Relaxed point defects in Sr4Bi6O19 (I23)

Each is one defect in a periodic cell, named by the atoms that it adds and removes. Nearby atoms may have rearranged, and its site needn't be the most stable one. Unless it was free, the lattice is the bulk crystal's, which may come from another functional.

One interstitial Li atom (Bi18LiO57Sr12), relaxed in r2SCAN with the lattice free:
88
Lattice="-0.0186 -9.7486 0.0482 -0.075 -0.0482 9.7395 -14.4734 14.6675 -14.5692" pbc="T T T"
Sr -13.199 6.307 -12.956
O -12.755 9.623 -12.431
O -14.4 11.856 -11.425
Bi -14.502 9.764 -11.286
O -12.442 6.66 -9.771
O -9.64 3.564 -9.655
Bi -11.281 4.927 -9.68
O -9.66 6.321 -9.69
O -13.12 9.74 -9.66
Bi -14.48 13.006 -9.685
O -12.4 3.168 -9.643
Sr -10.996 8.535 -8.48
O -14.497 4.874 -8.247
Bi -14.513 9.743 -8.037
O -14.426 7.638 -7.873
O -7.878 4.87 -7.63
O -11.455 4.958 -7.554
O -12.778 9.788 -6.884
O -9.781 2.725 -6.608
O -9.907 6.923 -6.574
Bi -9.611 4.802 -6.508
O -9.729 9.711 -6.269
Sr -13.151 13.106 -6.156
Li -11.836 6.41 -6.132
O -7.589 -1.76 -4.93
Bi -6.437 -0.013 -4.905
O -7.595 1.72 -4.95
O -11.097 4.919 -4.902
O -8.314 4.863 -4.855
O -11.814 7.903 -4.86
Bi -9.66 8.109 -4.871
Bi -9.687 1.593 -4.846
O -14.519 4.867 -4.765
Bi -12.933 9.679 -4.79
O -14.533 11.096 -4.802
O -11.767 11.414 -4.695
Sr -6.206 3.507 -3.509
O -9.663 -0.022 -3.45
Bi -9.724 4.889 -3.238
O -9.639 2.791 -3.142
O -9.691 6.985 -3.125
O -3.104 -0.114 -2.77
O -6.568 0.012 -2.808
O -11.441 4.808 -2.056
O -7.983 4.931 -2.092
O -4.801 2.087 -1.756
O -4.925 -2.109 -1.731
Bi -4.846 -0.009 -1.637
Sr -8.279 -1.354 -1.372
Sr -1.388 1.367 -1.388
Sr -11.109 1.459 -1.435
O -4.848 4.865 -1.418
O -2.756 -3.144 -0.07
O -6.948 3.155 -0.062
O -0.023 -6.299 0.035
Bi -1.629 -4.889 0.022
Bi -4.855 -3.252 0.002
O -6.234 0.002 -0.02
O -3.459 0.005 -0.009
O -9.693 0.077 -0.033
Bi -4.855 3.249 -0.024
Bi -8.092 4.902 -0.006
O -2.778 -6.623 0.075
O -6.935 6.633 0.067
O -4.858 -4.864 1.4
Sr -1.404 -1.415 1.41
Sr -8.285 1.443 1.367
Bi -4.85 0.007 1.608
O -4.747 -2.087 1.727
O -4.92 2.103 1.717
O -1.753 -4.818 2.119
O -6.599 -0.061 2.735
O -3.124 0.083 2.779
O -0.204 -7 3.218
Sr -3.445 -6.332 3.524
Sr -6.155 -3.509 3.454
O -0.03 -0.023 3.5
O -2.106 -1.777 4.797
O -4.887 -1.449 4.831
O -4.86 -4.927 4.891
O -1.415 -4.901 4.907
Bi -3.272 -0.054 4.872
O -4.894 1.324 4.873
Bi -0.065 -8.16 4.954
O -2.136 1.689 5.018
Sr -3.489 -3.514 6.289
O -0.07 -2.821 6.618
O -1.784 -4.979 7.662
